Relaxed structures: amorphous SiO2/HfO2 with an oxide layer of 75% Y and 25% Sn

Each slab has the added oxide between SiO2 below and HfO2 above. Learned potentials melted, quenched and relaxed it. DFT then relaxed only its middle, for up to 12 steps.

A slab (Hf24O109Si24Sn2Y6), relaxed in r2SCAN:
165
Lattice="10.5 0 0 0 10.5 0 0 0 29" pbc="T T F"
O 6.726 3.791 5.006
O 4.233 2.712 5.076
O 1.91 1.123 5.466
O 9.252 4.657 5.503
Si 5.255 3.833 5.692
O 4.84 5.424 5.67
O 0.233 6.815 5.82
O 0.331 9.541 5.841
Si 3.357 1.663 5.993
Si 7.985 3.82 6.034
O 4.16 0.255 6.22
O 8.543 8.26 6.295
O 8.288 2.269 6.353
Si 10.364 5.351 6.458
Si 10.164 8.204 6.455
Si 1.011 0.326 6.567
O 1.026 4.237 6.601
O 6.202 9.382 6.694
O 4.175 7.852 6.826
Si 4.406 6.244 7.036
Si 4.647 9.438 7.074
O 10.489 1.35 7.273
O 2.946 2.609 7.274
O 5.408 3.419 7.288
Si 7.622 9.087 7.348
O 7.623 4.59 7.425
O 3.037 5.492 7.427
Si 8.918 1.454 7.591
Si 2.288 4.052 7.602
O 8.337 10.475 7.685
O 1.908 10.267 7.792
O 9.9 5.67 7.99
O 10.433 8.205 8.069
O 5.475 5.844 8.245
Si 6.268 4.406 8.278
O 4.267 9.809 8.615
O 7.386 8.302 8.733
O 8.599 2.178 8.989
Si 10.288 6.881 8.996
Si 2.828 10.373 9.103
O 1.896 3.854 9.162
O 2.897 1.376 9.626
O 6.6 3.696 9.669
O 1.155 6.661 9.881
Si 7.41 2.314 10.111
O 9.049 6.98 10.109
O 6.505 0.997 10.24
Si 2.594 2.825 10.188
Si 7.614 7.796 10.201
O 2.321 9.523 10.363
O 4.014 3.458 10.656
O 6.319 6.882 10.668
O 3.686 6.335 11.072
Si 2.046 6.512 11.247
O 1.656 2.715 11.515
O 7.704 8.802 11.459
O 7.99 2.633 11.63
Si 5.014 7.106 11.694
O 4.47 8.736 11.69
Si 2.826 9.148 11.864
Si 4.622 3.254 12.139
O 1.447 5.28 12.104
Y 6.172 10.396 12.119
O 1.955 7.825 12.19
O 5.927 4.139 12.398
O 4.835 1.714 12.569
Si 1.758 3.84 12.705
Si 7.432 3.65 12.8
Y 7.916 6.954 12.936
O 8.512 4.828 13.044
O 2.655 10.236 12.998
O 5.634 6.836 13.13
O 3.373 3.724 13.157
O 9.877 7.204 13.869
O 0.988 3.244 13.96
Y 3.072 1.532 14.054
O 6.521 9.885 14.149
O 7.378 2.875 14.256
Y 9.555 3.375 15.064
O 7.734 6.914 15.131
Si 9.411 6.871 15.353
O 4.685 1.49 15.6
O 2.135 0.966 15.85
O 9.787 1.269 15.813
O 5.401 4.762 15.904
Sn 6.188 2.881 16.014
O 9.705 5.386 15.989
Y 0.538 10.005 15.996
Sn 6.042 10.055 16.041
O 4.956 8.287 16.102
Hf 6.068 6.612 16.191
O 9.757 8.15 16.297
O 7.148 1.169 16.479
O 7.971 3.439 16.92
Hf 3.285 1.258 17.489
O 7.283 9.398 17.599
O 2.173 9.707 17.627
Hf 8.888 1.431 17.661
O 2.388 3.054 17.667
O 7.609 6.525 17.699
O 5.099 2.835 17.836
O 2.498 6.662 17.83
O 4.814 10.244 17.847
O 10.159 3.061 17.895
O 5.079 6.585 18.012
O 9.994 10.138 17.963
Y 3.698 4.746 18.069
Hf 9.065 4.843 18.145
Hf 3.632 8.288 18.211
O 10.124 6.562 18.288
Hf 8.926 8.259 18.296
O 7.505 1.32 19.189
O 2.302 1.188 19.322
Hf 1.11 2.991 19.405
O 7.503 4.623 19.423
Hf 6.259 10.035 19.419
Hf 6.22 2.908 19.539
Hf 6.423 6.442 19.515
Hf 1.22 6.53 19.497
Hf 1.038 10.065 19.483
O 2.207 4.753 19.656
O 7.515 8.198 19.782
O 2.295 8.325 19.759
O 4.965 8.37 19.831
O 10.315 1.3 19.916
O 5.032 4.726 19.922
O 10.209 4.66 19.904
O 10.232 8.411 19.92
O 5.105 1.234 20.016
O 0.92 3.022 21.586
O 6.17 3.025 21.585
O 0.918 6.513 21.587
O 6.169 6.515 21.587
O 0.916 10.014 21.583
O 6.166 10.018 21.582
O 3.642 3.015 21.786
O 8.891 3.017 21.78
O 3.64 6.513 21.786
O 8.89 6.516 21.783
O 3.638 10.011 21.78
O 8.889 10.017 21.774
Hf 4.752 1.263 22.067
Hf 10.004 1.266 22.066
Hf 4.757 4.765 22.073
Hf 10.007 4.766 22.07
Hf 4.752 8.263 22.069
Hf 10.003 8.265 22.066
Hf 2.168 3.012 23.173
Hf 7.418 3.015 23.169
Hf 2.166 6.51 23.175
Hf 7.418 6.515 23.172
Hf 2.165 10.009 23.17
Hf 7.417 10.015 23.166
O 0.87 1.267 23.539
O 6.121 1.269 23.539
O 0.873 4.765 23.548
O 6.124 4.768 23.549
O 0.869 8.262 23.542
O 6.122 8.27 23.54
O 3.31 1.258 23.593
O 8.562 1.263 23.59
O 3.316 4.761 23.599
O 8.566 4.764 23.593
O 3.311 8.263 23.597
O 8.562 8.269 23.591

A slab (Hf24O109Si24Sn2Y6), relaxed in r2SCAN:
165
Lattice="10.5 0 0 0 10.5 0 0 0 30" pbc="T T F"
O 2.177 1.953 5.304
O 4.917 3.121 5.566
O 10.025 1.533 5.722
O 7.594 2.522 5.818
O 1.139 9.95 5.824
O 7.888 10.375 5.951
Si 1.027 1.058 6.082
Si 3.613 2.255 6.077
O 4.228 0.771 6.251
O 7.317 7.693 6.348
Si 8.544 1.323 6.367
Si 6.32 3.353 6.403
O 6.665 4.953 6.41
O 0.892 7.412 6.563
O 9.104 5.886 6.684
O 3.289 8.769 6.702
O 0.946 4.78 6.905
Si 1.653 8.799 6.871
Si 7.544 6.204 6.991
Si 7.343 9.203 6.951
Si 0.102 6.146 7.212
Si 4.272 9.977 7.221
O 5.803 9.532 7.343
O 3.107 3.1 7.377
O 1.308 1.248 7.688
O 6.145 2.661 7.881
Si 2.081 4.221 7.912
O 8.712 1.345 8.011
O 8.376 9.32 8.231
O 3.034 5.487 8.268
O 1.35 9.315 8.413
O 3.615 0.023 8.605
O 7.179 6.339 8.569
Si 2.012 0.276 8.799
O 10.498 6.438 8.792
Si 8.544 0.18 9.135
Si 5.909 3.34 9.324
O 1.136 4.121 9.344
O 5.106 4.713 9.297
Si 4.025 5.881 9.497
O 4.525 7.406 9.611
O 7.373 3.844 9.764
Si 7.652 5.432 9.89
O 7.264 0.628 9.979
Si 0.218 5.343 9.972
O 9.597 10.116 10.241
O 1.787 0.623 10.342
O 5.288 2.307 10.375
O 9.18 5.232 10.435
O 4.94 10.287 10.818
Si 5.991 0.946 10.911
O 3.32 5.54 10.937
O 6.845 6.112 11.089
O 2.365 8.025 11.262
Sn 4.279 8.58 11.275
O 0.809 5.88 11.431
O 7.846 8.502 11.619
Si 9.171 9.433 11.663
Si 2.297 6.474 11.752
Si 6.941 7.256 12.231
O 10.385 8.632 12.338
Y 1.486 10.326 12.27
O 6.522 1.237 12.406
O 9.08 0.32 12.557
O 5.457 7.728 12.559
O 3.416 9.674 13.011
O 2.689 6.448 13.304
Si 7.754 0.857 13.38
O 7.606 6.566 13.509
O 1.641 1.743 13.551
Y 9.765 6.79 13.754
O 8.249 2.24 14.047
O 7.276 9.995 14.153
Sn 3.215 2.595 14.45
O 1.934 4.269 14.437
O 9.332 4.748 14.373
Y 10.359 2.952 14.493
Y 7.128 4.302 14.621
Si 3.528 9.762 14.649
O 5.08 3.154 14.847
Si 2.347 5.836 14.783
O 4.126 0.765 15.005
O 1.966 9.656 15.124
O 0.998 6.659 15.191
O 9.38 8.422 15.211
O 4.372 8.583 15.329
Si 8.069 9.394 15.475
O 3.494 5.943 15.914
O 8.677 0.271 16.016
O 6.569 5.691 16.202
O 7.018 8.555 16.363
O 2.925 2.791 16.45
O 7.189 3.05 16.51
Y 0.791 8.495 16.453
Hf 5.412 7.45 16.571
O 10.334 2.802 16.681
Hf 5.102 1.88 16.757
Hf 8.544 1.656 17.425
O 0.113 0.285 17.531
O 6.583 0.746 17.571
O 3.462 0.686 17.65
Hf 1.605 1.679 17.672
Y 3.252 4.686 17.86
O 5.111 3.404 18.038
Hf 6.866 4.624 17.97
O 1.267 6.095 18.014
O 8.669 5.973 18.112
O 5.095 6.088 18.145
Hf 10.259 4.536 18.26
O 5.061 8.695 18.361
O 1.473 3.424 18.627
O 8.564 3.458 18.584
O 1.558 8.799 18.566
O 8.645 8.838 18.759
Hf 6.813 9.901 19.207
O 8.612 0.831 19.324
Hf 3.408 9.939 19.281
Hf 10.322 9.851 19.36
O 1.63 0.795 19.528
O 5.113 0.499 19.723
Hf 1.597 6.924 19.86
Hf 5.037 6.943 19.949
Hf 8.563 6.978 19.861
O 6.804 5.309 20.015
O 3.28 5.404 20.034
O 10.331 5.298 20.102
O 3.333 8.017 20.212
O 6.772 7.972 20.174
O 10.371 7.92 20.293
O 6.817 2.619 21.01
O 10.332 2.648 21.01
O 3.353 2.659 20.996
O 7.034 0.032 21.204
O 10.287 0.131 21.231
O 3.24 0.108 21.254
Hf 5.07 1.663 21.437
Hf 8.572 1.67 21.42
Hf 1.595 1.701 21.457
O 1.566 6.105 21.83
O 5.068 6.104 21.824
O 8.58 6.1 21.829
Hf 3.338 4.57 22.027
Hf 6.843 4.568 22.026
Hf 10.338 4.567 22.028
O 1.587 3.581 22.525
O 5.088 3.584 22.524
O 8.586 3.577 22.534
O 1.571 8.675 22.506
O 5.076 8.677 22.495
O 8.571 8.671 22.509
Hf 3.318 9.776 23.044
Hf 6.819 9.775 23.055
Hf 10.317 9.774 23.054
O 1.577 0.612 23.209
O 5.075 0.611 23.211
O 8.578 0.608 23.227
Hf 1.574 7.007 23.635
Hf 5.074 7.012 23.63
Hf 8.577 7.004 23.637
O 3.327 5.757 23.767
O 6.828 5.759 23.765
O 10.328 5.753 23.773
O 3.33 8.198 24.347
O 6.817 8.197 24.355
O 10.323 8.194 24.355

A slab (Hf24O109Si24Sn2Y6), relaxed in r2SCAN:
165
Lattice="10.5 0 0 0 10.5 0 0 0 29" pbc="T T F"
O 7.251 0.693 5.099
O 0.292 7.362 5.13
O 4.544 0.043 5.183
O 9.718 9.804 5.215
O 3.735 7.748 5.325
O 1.915 9.595 5.255
O 0.119 4.393 5.548
O 5.562 2.706 5.573
Si 5.759 1.071 5.737
Si 0.486 8.895 5.7
Si 3.477 9.357 5.705
Si 8.717 0.44 5.831
O 9.642 1.796 5.83
O 4.323 5.068 5.83
Si 0.344 5.976 6.027
Si 3.5 6.407 6.287
Si 5.507 4.121 6.445
Si 10.071 3.192 6.542
O 1.92 6.02 6.504
O 6.832 5.11 6.577
O 9.479 6.137 6.956
O 5.866 0.78 7.333
O 8.721 3.647 7.307
O 0.529 8.757 7.334
O 3.595 9.379 7.334
O 8.28 10.356 7.303
Si 8.234 5.179 7.444
O 4.152 6.838 7.714
O 6.113 8.684 7.719
O 0.654 3.058 7.758
O 5.189 3.599 7.953
Si 6.819 10.139 7.986
Si 4.563 8.34 8.138
O 0.574 0.648 8.33
Si 0.458 9.596 8.706
O 7.857 5.628 8.904
Si 0.329 2.09 9.041
O 9.265 1.933 9.476
Si 5.425 3.399 9.496
O 7.131 0.172 9.566
O 6.861 2.722 9.571
O 1.575 8.761 9.611
O 4.445 8.573 9.702
O 9.647 9.404 9.712
Si 7.835 1.584 10.091
O 4.218 2.522 10.09
O 1.15 2.64 10.276
O 5.66 4.803 10.303
Si 7.098 5.572 10.3
O 6.806 7.116 10.602
O 1.643 6.104 10.653
Si 1.549 7.691 10.87
O 3.521 0.106 11.121
Si 4.061 9.076 11.177
O 8.189 4.826 11.267
Si 4.08 1.591 11.414
Si 9.64 9.192 11.35
Y 1.458 4.232 11.611
O 8.025 2.068 11.732
O 0.135 7.936 11.668
O 2.863 8.156 11.765
O 8.134 8.89 11.944
Si 6.784 7.996 11.951
O 5.433 8.905 12.055
O 10.214 10.483 12.1
O 5.451 1.454 12.177
O 3.005 2.473 12.321
Si 8.469 3.599 12.272
O 10.029 3.47 12.695
O 6.72 6.868 13.114
O 7.455 3.885 13.552
Y 10.395 1.312 13.66
O 2.476 4.455 13.763
Y 6.541 1.857 13.907
Si 3 2.909 13.926
O 8.457 1.124 14.621
O 1.856 1.967 14.574
O 4.454 2.564 14.582
Hf 6.777 5.661 14.607
O 5.044 5.139 15.288
O 9.547 8.12 15.488
O 8.687 5.524 15.729
Y 2.73 5.763 15.673
O 6.952 7.308 15.785
O 2.145 8.334 15.848
O 0.125 0.492 15.91
O 6.788 2.392 16.201
Si 8.483 7.15 16.19
Hf 4.941 3.331 16.54
O 2.889 3.789 16.499
Hf 8.652 1.417 16.597
Hf 0.332 9.122 16.596
O 10.04 2.934 16.72
Y 1.773 1.892 16.849
O 0.812 6.148 16.911
Sn 9.903 4.82 17.3
Sn 3.365 8.708 17.407
O 8.859 10.074 17.56
O 2.093 10.271 17.614
O 4.284 1.779 17.696
O 3.247 6.696 17.695
O 8.804 7.024 17.773
O 5.321 4.596 17.991
O 5.037 9.389 18.077
O 0.558 8.46 18.549
O 8.129 1.721 18.718
O 0.917 4.597 18.817
O 8.463 4.667 18.753
O 1.235 1.627 19.025
Hf 1.601 6.657 18.972
Hf 8.255 10.267 19.466
Hf 4.712 1.583 19.584
Hf 8.271 6.65 19.634
O 2.831 8.437 19.566
Hf 1.443 10.117 19.63
O 7.397 8.441 19.653
Hf 4.748 4.726 19.815
O 3.431 3.137 20.012
Hf 8.133 3.197 20.033
O 6.076 3.068 20.137
Y 5.159 8.649 20.067
Hf 1.312 3.241 20.154
O 10.024 0.042 20.319
O 6.328 0.336 20.265
O 3.039 5.818 20.31
O 6.4 5.987 20.332
O 10.094 6.397 20.331
O 3.22 0.448 20.369
O 9.948 2.906 20.672
O 1.272 4.493 21.975
O 4.771 4.491 21.973
O 8.269 4.493 21.976
O 1.273 9.743 21.972
O 4.77 9.74 21.974
O 8.269 9.743 21.971
O 1.272 1.77 22.168
O 4.771 1.767 22.169
O 8.27 1.769 22.167
O 1.27 7.018 22.166
O 4.771 7.015 22.168
O 8.27 7.018 22.168
Hf 3.02 0.652 22.459
Hf 6.52 0.652 22.459
Hf 10.02 0.655 22.455
Hf 3.019 5.902 22.457
Hf 6.519 5.902 22.459
Hf 10.019 5.903 22.459
Hf 1.272 3.238 23.559
Hf 4.771 3.237 23.557
Hf 8.271 3.238 23.559
Hf 1.271 8.488 23.555
Hf 4.771 8.486 23.557
Hf 8.271 8.488 23.555
O 3.021 4.529 23.93
O 6.518 4.529 23.931
O 10.02 4.531 23.932
O 3.02 9.779 23.931
O 6.521 9.779 23.93
O 10.02 9.781 23.925
O 3.021 2.088 23.986
O 6.521 2.088 23.985
O 10.02 2.09 23.983
O 3.019 7.338 23.982
O 6.521 7.338 23.984
O 10.02 7.341 23.983

A slab (Hf24O109Si24Sn2Y6), relaxed in r2SCAN:
165
Lattice="10.5 0 0 0 10.5 0 0 0 29" pbc="T T F"
O 6.674 5.241 5.334
O 9.338 4.465 5.474
O 5.724 2.921 5.578
O 8.583 6.984 5.563
O 5.652 0.36 5.707
O 3.814 4.537 5.789
O 0.122 8.522 5.805
O 7.84 9.416 5.802
O 0.932 2.723 5.85
O 1.144 0.239 6.048
Si 5.435 4.437 6.032
Si 8.158 5.497 5.963
O 5.369 8.294 5.954
O 3.397 1.702 6.141
O 3.029 6.829 6.17
Si 9.041 8.372 6.22
Si 5.002 1.686 6.324
Si 0.051 3.935 6.428
Si 6.322 9.556 6.368
Si 1.845 1.586 6.551
O 1.177 5.092 6.65
O 2.973 9.179 6.695
Si 1.333 9.261 6.652
Si 2.759 5.348 6.752
Si 4.019 7.942 6.786
O 5.596 4.886 7.595
O 8.157 5.403 7.591
O 9.838 3.473 7.823
O 8.956 8.503 7.841
O 5.412 1.902 7.869
O 6.14 9.698 7.986
O 1.737 1.59 8.17
O 4.577 7.365 8.222
O 0.969 8.95 8.209
O 3.217 5.222 8.334
Si 8.679 4.283 8.641
Si 4.744 5.787 8.648
O 9.903 0.354 8.903
Si 9.995 9.21 8.854
O 7.448 3.324 9.099
Si 6.226 2.284 9.214
Si 0.752 1.163 9.381
Si 6.37 9.867 9.582
O 6.909 0.905 9.774
O 9.311 4.931 9.956
O 7.291 8.599 10.04
O 5.071 2.965 10.147
O 0.33 2.463 10.24
O 5.05 5.764 10.229
O 9.904 8.519 10.277
O 1.59 0.228 10.426
O 5.087 9.928 10.608
Si 8.527 8.211 11.044
O 2.631 3.174 11.36
Si 4.249 3.052 11.532
Si 1.036 2.925 11.623
Si 9.23 5.021 11.568
O 8.751 6.705 11.645
Si 4.633 6.011 11.815
Si 1.642 0.049 12.039
Si 4.804 0.075 12.073
O 0.139 4.226 12.073
O 3.321 6.815 12.155
O 8.333 9.27 12.217
O 4.742 1.697 12.291
O 7.918 4.435 12.291
O 4.616 4.388 12.442
O 3.244 10.183 12.405
O 1.044 1.551 12.616
O 5.872 6.685 12.619
O 0.899 9.338 12.719
O 5.994 10.114 13.139
Sn 7.467 5.979 13.563
Si 7.525 9.559 13.585
Y 2.423 8.116 13.805
O 9.387 5.914 14.015
O 7.429 8.071 14.303
O 8.564 10.398 14.466
Y 4.65 4.277 15.015
O 3.837 9.504 14.956
Y 10.166 1.287 15.095
O 8.845 3.054 15.147
O 3.721 6.349 15.123
O 3.398 2.361 15.156
Y 9.814 7.992 15.201
O 6.489 5.572 15.269
O 1.081 6.353 15.262
Sn 4.698 0.814 15.438
O 6.021 2.391 15.357
O 0.933 3.206 15.403
O 1.138 9.107 15.395
Y 5.383 7.875 15.491
Hf 10.061 4.768 15.607
O 6.173 10.034 15.999
O 9.076 6.404 16.476
Hf 7.504 2.668 16.713
Hf 2.388 6.248 16.803
O 0.975 1.006 16.898
Hf 2.127 2.715 16.89
O 3.567 4.431 17.049
O 8.849 1.076 17.092
O 9.175 8.861 17.13
O 3.669 0.923 17.241
O 3.843 7.837 17.224
O 6.628 7.766 17.349
Y 2.215 9.576 17.259
O 8.88 4.167 17.362
O 0.988 4.79 17.417
O 6.325 4.174 17.597
Hf 7.466 9.918 17.586
Hf 7.545 5.91 17.675
O 1.192 7.519 17.855
O 6.484 1.359 17.962
Hf 10.202 1.008 18.744
O 0.986 2.652 18.791
Hf 10.103 8.204 18.804
Hf 4.815 0.797 18.933
Hf 10.184 4.226 18.922
Hf 4.727 4.558 18.859
Hf 4.998 7.884 18.889
O 6.077 9.613 19.028
O 0.787 9.833 18.964
O 6.087 6.134 19.169
O 9.014 6.207 19.212
O 3.953 2.702 19.302
O 3.528 6.143 19.27
O 3.605 9.636 19.319
O 8.963 2.66 19.39
O 8.756 9.85 19.356
O 4.798 0.944 20.981
O 10.049 0.952 20.985
O 4.792 4.447 20.976
O 10.043 4.461 20.982
O 4.799 7.942 20.984
O 10.051 7.966 20.993
O 2.268 0.95 21.178
O 7.518 0.951 21.181
O 2.263 4.45 21.169
O 7.515 4.456 21.176
O 2.269 7.953 21.181
O 7.521 7.955 21.188
Hf 3.379 2.701 21.458
Hf 8.628 2.705 21.462
Hf 3.383 6.199 21.459
Hf 8.633 6.205 21.472
Hf 3.384 9.701 21.464
Hf 8.637 9.705 21.476
Hf 6.045 0.948 22.569
Hf 0.795 0.954 22.57
Hf 6.041 4.449 22.564
Hf 0.795 4.454 22.566
Hf 6.046 7.948 22.572
Hf 0.801 7.955 22.576
O 4.744 2.7 22.935
O 9.995 2.713 22.936
O 4.748 6.193 22.938
O 10.002 6.209 22.946
O 4.749 9.697 22.942
O 1.938 2.704 22.988
O 7.186 2.702 22.987
O 1.945 6.2 22.987
O 7.191 6.198 22.997
O 1.944 9.705 22.993
O 7.19 9.702 22.999
O 10 9.713 22.957

A slab (Hf24O109Si24Sn2Y6), relaxed in r2SCAN:
165
Lattice="10.5 0 0 0 10.5 0 0 0 29" pbc="T T F"
O 9.456 5.36 5.172
O 6.75 5.894 5.194
O 4.896 7.964 5.168
O 4.37 0.25 5.469
O 0.571 7.324 5.469
O 1.628 4.806 5.555
O 4.18 5.397 5.626
O 2.514 9.02 5.57
Si 5.356 6.507 5.787
O 6.089 2.103 5.935
O 3.513 2.834 5.913
Si 0.357 5.767 5.908
Si 4.083 9.208 5.893
O 0.042 10.028 5.923
Si 8.049 5.33 5.999
Si 1.043 8.726 6.129
Si 3.06 4.377 6.227
Si 4.574 1.642 6.287
O 7.927 3.803 6.508
O 8.487 1.21 6.704
Si 7.349 2.369 6.916
Si 9.803 0.37 7.127
O 8.207 6.273 7.32
O 5.62 6.753 7.37
O 0.142 5.611 7.529
O 4.476 9.098 7.473
O 1.114 8.47 7.721
O 0.369 1.413 7.831
O 4.504 1.344 7.891
O 2.906 4.525 7.851
Si 4.758 7.742 8.307
O 9.441 9.755 8.255
Si 9.351 6.058 8.434
O 6.78 2.412 8.452
O 3.315 7.041 8.474
Si 0.017 8.71 8.879
Si 5.494 1.664 9.134
Si 3.175 5.538 9.074
O 9.7 7.394 9.255
Si 0.603 1.797 9.386
O 8.852 5.045 9.557
O 0.261 3.343 9.653
O 5.534 7.735 9.719
O 2.085 1.383 9.797
O 4.619 5.262 9.805
O 5.906 0.289 9.944
O 0.852 9.168 10.191
O 10.041 0.969 10.32
O 4.684 2.462 10.286
O 2.101 5.645 10.311
Si 9.599 4.053 10.577
Si 5.253 6.468 10.707
O 8.44 2.927 10.942
Sn 3.329 1.431 11.284
Si 8.968 1.485 11.395
Si 6.345 10.425 11.471
O 6.423 5.938 11.631
O 7.889 0.337 11.664
O 3.982 6.914 11.685
Si 1.471 9.213 11.664
Si 2.436 6.279 11.783
O 2.961 9.951 11.755
O 10.271 4.57 11.913
O 5.965 8.995 11.987
O 1.672 7.674 12.177
O 5.488 0.953 12.543
O 2.715 2.638 12.637
O 0.514 9.941 12.733
O 9.734 1.719 12.833
O 2.431 5.26 13.008
Si 6.755 5.904 13.244
Y 4.375 8.582 13.339
Y 0.812 3.649 13.515
O 8.206 6.467 13.505
O 6.425 4.313 13.698
Si 10.376 0.511 13.76
Y 4.082 3.901 13.925
O 5.556 6.778 14.007
Si 5.638 0.963 14.219
O 0.876 1.42 14.615
O 4.298 1.672 14.671
O 5.931 9.947 14.738
O 9.29 10.256 14.665
O 6.944 1.698 14.925
O 3.045 9.447 14.895
O 10.195 4.62 15.142
O 2.481 3.689 15.444
Y 9.194 6.675 15.368
Sn 6.974 3.661 15.649
Hf 7.76 10.161 15.846
O 3.414 6.524 15.908
Y 2.512 1.262 15.95
O 5.011 3.85 16.015
O 7.372 5.528 15.998
O 7.715 8.274 16.145
Y 5.788 7.024 16.248
O 0.588 7.637 16.329
Hf 2.582 8.363 16.496
O 8.518 2.944 16.872
Hf 10.409 3.992 16.985
Hf 3.307 4.829 16.959
O 4.534 8.459 17.404
O 2.053 10.213 17.382
O 1.194 2.462 17.538
O 9.334 5.739 17.608
O 8.288 0.253 17.694
O 1.419 5.173 17.776
O 5.072 5.683 17.832
Hf 0.387 7.057 18.305
O 2.126 7.88 18.516
Hf 8.492 2.043 18.852
O 3.467 3.716 18.859
O 9.908 3.573 19.145
O 10.181 8.848 19.098
O 7.103 3.595 19.174
O 6.714 8.61 19.331
Hf 1.647 2.881 19.433
Hf 8.518 5.151 19.448
Hf 4.711 8.042 19.373
Hf 1.677 9.878 19.353
Hf 5.201 4.684 19.511
Hf 8.3 9.647 19.532
O 2.609 1.247 19.719
O 10.194 1.044 19.831
O 7.245 0.914 19.918
O 6.781 6.059 19.943
O 10.14 6.226 19.999
O 3.843 6.274 19.965
O 3.444 9.308 19.984
O 1.577 4.896 21.561
O 5.084 4.897 21.563
O 8.578 4.893 21.565
O 1.577 10.146 21.561
O 5.087 10.146 21.562
O 8.578 10.144 21.565
O 1.576 2.169 21.754
O 5.079 2.171 21.756
O 8.576 2.169 21.762
O 1.579 7.42 21.753
O 5.081 7.421 21.757
O 8.579 7.419 21.759
Hf 3.329 1.057 22.045
Hf 10.326 1.054 22.048
Hf 3.329 6.306 22.045
Hf 6.83 6.304 22.049
Hf 10.328 6.305 22.047
Hf 6.828 1.053 22.05
Hf 1.578 3.64 23.143
Hf 5.079 3.64 23.145
Hf 8.578 3.64 23.148
Hf 1.58 8.89 23.143
Hf 5.082 8.89 23.146
Hf 8.581 8.889 23.148
O 3.328 4.933 23.515
O 6.828 4.93 23.522
O 10.327 4.932 23.519
O 3.33 10.183 23.514
O 6.829 10.18 23.524
O 10.329 10.182 23.52
O 3.327 2.492 23.569
O 6.826 2.49 23.575
O 10.329 2.492 23.572
O 3.33 7.742 23.57
O 6.83 7.739 23.575
O 10.332 7.742 23.571

A slab (Hf24O109Si24Sn2Y6), relaxed in r2SCAN:
165
Lattice="10.5 0 0 0 10.5 0 0 0 29" pbc="T T F"
O 3.771 7.743 5.157
O 9.585 5.311 5.261
O 9.933 0.17 5.436
O 9.465 2.635 5.384
O 1.26 6.575 5.434
O 5.697 9.625 5.438
O 1.648 9.165 5.535
O 7.476 1.032 5.798
O 9.752 8.157 5.814
O 6.062 6.858 5.929
Si 2.315 7.725 5.854
Si 5.131 8.196 5.944
Si 10.224 6.617 5.999
O 4.958 1.707 6.135
Si 9.016 1.282 6.152
Si 9.757 3.975 6.189
Si 0.182 9.459 6.151
Si 6.038 0.501 6.261
O 5.662 4.224 6.503
O 0.708 3.971 6.906
Si 4.71 3.021 7.073
O 3.136 3.356 7.101
Si 5.891 5.716 7.103
O 8.655 4.036 7.378
O 2.402 7.455 7.464
O 4.741 8.423 7.515
O 9.818 6.382 7.571
O 0.458 9.829 7.727
O 6.136 0.165 7.821
O 9.345 1.273 7.772
Si 1.774 3.389 7.971
O 4.539 5.926 7.994
O 7.151 5.95 8.092
Si 8.667 5.42 8.211
Si 3.788 7.325 8.271
O 1.317 1.88 8.402
Si 0.189 0.711 8.561
O 5.104 2.772 8.617
O 1.883 4.226 9.355
Si 6.383 10.363 9.421
O 8.966 5.271 9.784
O 3.551 7.689 9.809
O 5.862 8.907 9.943
O 7.901 10.398 10.013
O 10.444 0.461 10.11
Si 5.029 2.437 10.167
O 5.494 0.901 10.296
O 3.504 2.607 10.734
Si 2.713 4.063 10.746
Si 4.629 8.331 10.803
Si 9.041 0.647 10.931
O 8.624 2.228 10.862
O 6.152 3.356 10.891
O 3.83 5.144 10.979
Si 8.844 5.711 11.327
O 7.969 7.053 11.575
Si 7.521 3.047 11.705
O 3.901 9.493 11.663
O 10.317 5.996 11.902
O 5.175 7.202 11.867
O 1.751 4.201 12.104
O 8.16 4.471 12.151
O 9.448 0.232 12.418
Si 0.981 5.473 12.881
O 7.136 2.11 12.971
Y 4.088 5.481 13.033
Sn 6.75 7.569 13.037
O 2.053 6.691 13.111
Si 4.133 9.903 13.215
O 4.829 0.85 13.367
Y 0.707 0.674 13.635
O 4.973 3.489 13.607
Si 5.757 2.095 13.819
O 5.225 8.836 13.873
O 2.69 9.848 13.937
O 0.407 5.026 14.317
O 6.497 5.924 14.336
O 8.017 8.055 14.468
O 0.559 2.31 14.872
O 3.081 5.009 14.956
Y 1.615 7.895 14.994
O 0.119 9.702 15.033
O 6.165 2.096 15.396
Sn 8.172 6.259 15.566
Hf 1.518 3.849 15.657
O 3.127 2.638 15.906
Y 4.801 3.959 15.858
O 9.965 7.251 15.861
Hf 8.914 9.276 15.922
O 7.022 10.109 15.938
O 3.421 7.661 16.109
Y 5.315 8.701 16.082
O 6.784 7.105 16.858
Hf 6.761 1.214 17.233
O 8.791 5.3 17.21
O 8.841 0.283 17.389
O 4.779 10.471 17.379
O 1.446 5.578 17.454
O 1.134 3.056 17.629
O 4.51 5.294 17.576
O 1.278 0.374 17.715
O 1.379 8.113 17.738
O 8.792 8.327 17.73
Y 3.139 1.583 17.765
O 8.3 2.64 17.775
O 5.227 2.683 17.778
Hf 3.108 6.812 18.016
Hf 10.256 6.853 17.982
Hf 10.205 1.621 18.118
O 5.019 7.828 18.28
Si 6.456 7.022 18.463
O 6.72 0.109 19.076
Hf 8.356 4.138 19.149
O 6.657 5.544 19.079
Hf 4.885 4.113 19.226
Hf 1.404 4.328 19.264
Hf 1.418 9.537 19.264
Hf 8.53 9.583 19.292
Hf 4.813 9.652 19.319
O 10.108 5.408 19.393
O 3.183 0.184 19.544
O 10.151 0.249 19.639
O 3.14 2.957 19.602
O 3.037 5.483 19.582
O 10.127 2.917 19.715
O 6.983 8.041 19.653
O 3.091 8.201 19.681
O 10.221 8.154 19.735
O 6.683 3.135 19.824
O 1.425 4.085 21.378
O 4.931 4.084 21.371
O 8.429 4.085 21.374
O 1.43 9.336 21.388
O 4.932 9.337 21.388
O 8.433 9.339 21.389
O 1.429 1.558 21.575
O 4.93 1.557 21.574
O 8.43 1.558 21.582
O 1.431 6.81 21.575
O 4.931 6.81 21.571
O 8.43 6.812 21.576
Hf 3.18 2.674 21.858
Hf 6.679 2.673 21.86
Hf 10.179 2.676 21.863
Hf 3.181 7.927 21.869
Hf 6.68 7.928 21.868
Hf 10.181 7.928 21.87
Hf 1.43 0.092 22.97
Hf 4.929 0.091 22.971
Hf 8.43 0.09 22.974
Hf 1.429 5.338 22.962
Hf 4.93 5.337 22.956
Hf 8.428 5.337 22.96
O 3.181 4.045 23.327
O 6.678 4.043 23.329
O 10.176 4.045 23.335
O 3.18 9.298 23.342
O 6.681 9.295 23.344
O 10.183 9.297 23.345
O 3.18 1.241 23.392
O 6.676 1.238 23.395
O 10.181 1.24 23.396
O 3.181 6.486 23.389
O 6.678 6.484 23.389
O 10.18 6.485 23.39
